Relaxed structures: Fm-3m KF(100) on P4/nmm AcOCl(001)

5 cells of KF(100) on 4 of AcOCl(001), with [031] along [100]; the film is strained by +1.6% and +1.6% in the plane and −0.3% along its normal. The learned potential PET-MAD placed the film on the substrate, for up to three pairs of terminations. DFT then relaxed up to 6 Å on each side of the interface, with the rest of the substrate held and the rest of the film rigid, and the same atoms of each slab alone.

The interface (24 Ac, 24 Cl, 35 F, 35 K and 24 O atoms), relaxed in r2SCAN+rVV10:
142
Lattice="8.4783 0 0 0 8.4783 0 0 0 51.2" pbc="T T F"
Cl 2.109 0.007 6.609
Cl 6.348 0.007 6.609
Cl 2.109 4.247 6.609
Cl 6.348 4.247 6.609
Ac 0.002 2.123 7.97
Ac 4.241 2.123 7.97
Ac 0.002 6.362 7.97
Ac 4.241 6.362 7.97
O 0.006 0.002 9.222
O 4.245 0.002 9.222
O 2.122 2.123 9.222
O 6.361 2.123 9.222
O 0.006 4.242 9.222
O 4.245 4.242 9.222
O 2.122 6.362 9.222
O 6.361 6.362 9.222
Ac 2.118 0.003 10.483
Ac 6.358 0.003 10.483
Ac 2.118 4.242 10.483
Ac 6.358 4.242 10.483
Cl 0 2.12 11.789
Cl 4.239 2.12 11.789
Cl 0 6.359 11.789
Cl 4.239 6.359 11.789
Cl 2.12 0 13.658
Cl 6.359 0 13.658
Cl 2.12 4.239 13.658
Cl 6.359 4.239 13.658
Ac 0 2.12 14.999
Ac 4.239 2.12 14.999
Ac 0 6.359 14.999
Ac 4.239 6.359 14.999
O 0 0 16.267
O 4.239 0 16.267
O 2.12 2.12 16.267
O 6.359 2.12 16.267
O 0 4.239 16.267
O 4.239 4.239 16.267
O 2.12 6.359 16.267
O 6.359 6.359 16.267
Ac 2.12 0 17.536
Ac 6.359 0 17.536
Ac 2.12 4.239 17.536
Ac 6.359 4.239 17.536
Cl 0 2.12 18.877
Cl 4.239 2.12 18.877
Cl 0 6.359 18.877
Cl 4.239 6.359 18.877
Cl 2.12 0 20.746
Cl 6.359 0 20.746
Cl 2.12 4.239 20.746
Cl 6.359 4.239 20.746
Ac 0.007 2.105 22.078
Ac 4.232 2.101 22.09
Ac 0.008 6.383 22.087
Ac 4.23 6.383 22.086
O 6.364 2.107 23.33
O 0.008 4.239 23.298
O 4.23 4.241 23.312
O 6.358 6.38 23.328
O 4.258 0.002 23.39
O 8.464 0.012 23.393
O 2.116 2.128 23.372
O 2.121 6.355 23.362
Ac 6.359 0.002 24.625
Ac 2.116 4.246 24.56
Ac 6.36 4.242 24.552
Ac 2.109 0.011 24.722
Cl 8.405 6.238 25.95
Cl 4.352 2.198 26.02
Cl 4.309 6.269 26.034
Cl 8.381 2.319 26.065
F 1.929 0.171 27.119
K 3.922 0.419 28.678
K 0.454 7.216 28.748
K 6.901 2.345 28.796
K 2.152 4.115 28.84
F 6.447 8.236 28.783
K 5.521 5.673 28.874
F 8.041 4.679 29.027
F 4.519 3.165 29.091
F 2.984 6.466 29.13
F 3.768 0.583 31.488
F 7.233 2.226 31.485
F 2.068 3.901 31.519
K 8.037 4.818 31.545
F 0.403 7.41 31.494
K 6.332 8.203 31.475
K 1.266 1.406 31.598
K 4.645 3.123 31.573
F 5.515 5.681 31.552
K 2.955 6.501 31.59
K 3.797 0.573 34.169
F 1.253 1.421 34.169
K 7.188 2.268 34.169
F 4.645 3.116 34.169
K 2.101 3.964 34.169
F 8.036 4.812 34.169
K 5.492 5.66 34.169
F 2.949 6.508 34.169
K 0.405 7.355 34.169
F 6.34 8.203 34.169
F 3.797 0.573 36.798
K 1.253 1.421 36.798
F 7.188 2.268 36.798
K 4.645 3.116 36.798
F 2.101 3.964 36.798
K 8.036 4.812 36.798
F 5.492 5.66 36.798
K 2.949 6.508 36.798
F 0.405 7.355 36.798
K 6.34 8.203 36.798
K 3.797 0.573 39.428
F 1.253 1.421 39.428
K 7.188 2.268 39.428
F 4.645 3.116 39.428
K 2.101 3.964 39.428
F 8.036 4.812 39.428
K 5.492 5.66 39.428
F 2.949 6.508 39.428
K 0.405 7.355 39.428
F 6.34 8.203 39.428
F 3.795 0.576 42.072
K 1.263 1.429 42.059
F 7.186 2.271 42.072
K 4.654 3.124 42.059
F 2.099 3.967 42.072
K 8.045 4.82 42.059
F 5.491 5.663 42.072
K 2.958 6.516 42.059
F 0.404 7.358 42.072
K 6.35 8.211 42.059
K 3.796 0.573 44.691
F 1.251 1.419 44.671
K 7.188 2.269 44.691
F 4.642 3.115 44.671
K 2.101 3.964 44.691
F 8.034 4.811 44.671
K 5.492 5.66 44.691
F 2.947 6.506 44.671
K 0.405 7.356 44.691
F 6.338 8.202 44.671

The strained slab of Fm-3m KF(100) alone (35 F and 35 K atoms), relaxed in r2SCAN+rVV10:
70
Lattice="8.4783 0 0 0 8.4783 0 0 0 28.8" pbc="T T F"
K 3.796 0.587 6.508
F 1.252 1.435 6.525
K 7.187 2.283 6.508
F 4.643 3.131 6.525
K 2.1 3.979 6.508
F 8.034 4.826 6.525
K 5.492 5.674 6.508
F 2.947 6.522 6.525
K 0.405 7.37 6.508
F 6.339 8.218 6.525
F 3.795 0.588 9.133
K 1.253 1.435 9.142
F 7.186 2.283 9.133
K 4.644 3.131 9.142
F 2.099 3.979 9.133
K 8.035 4.826 9.142
F 5.49 5.674 9.133
K 2.948 6.522 9.142
F 0.404 7.37 9.133
K 6.34 8.218 9.142
K 3.796 0.587 11.771
F 1.253 1.435 11.771
K 7.188 2.283 11.771
F 4.644 3.13 11.771
K 2.101 3.978 11.771
F 8.036 4.826 11.771
K 5.492 5.674 11.771
F 2.949 6.522 11.771
K 0.405 7.37 11.771
F 6.34 8.217 11.771
F 3.796 0.587 14.4
K 1.253 1.435 14.4
F 7.188 2.283 14.4
K 4.644 3.13 14.4
F 2.101 3.978 14.4
K 8.036 4.826 14.4
F 5.492 5.674 14.4
K 2.949 6.522 14.4
F 0.405 7.37 14.4
K 6.34 8.217 14.4
K 3.796 0.587 17.029
F 1.253 1.435 17.029
K 7.188 2.283 17.029
F 4.644 3.13 17.029
K 2.101 3.978 17.029
F 8.036 4.826 17.029
K 5.492 5.674 17.029
F 2.949 6.522 17.029
K 0.405 7.37 17.029
F 6.34 8.217 17.029
F 3.795 0.59 19.674
K 1.262 1.443 19.661
F 7.186 2.286 19.674
K 4.654 3.138 19.661
F 2.099 3.981 19.674
K 8.045 4.834 19.661
F 5.491 5.677 19.674
K 2.958 6.53 19.661
F 0.404 7.373 19.674
K 6.349 8.225 19.661
K 3.796 0.587 22.293
F 1.251 1.434 22.272
K 7.188 2.283 22.293
F 4.642 3.129 22.272
K 2.101 3.978 22.293
F 8.033 4.825 22.272
K 5.492 5.674 22.293
F 2.946 6.521 22.272
K 0.405 7.37 22.293
F 6.338 8.216 22.272
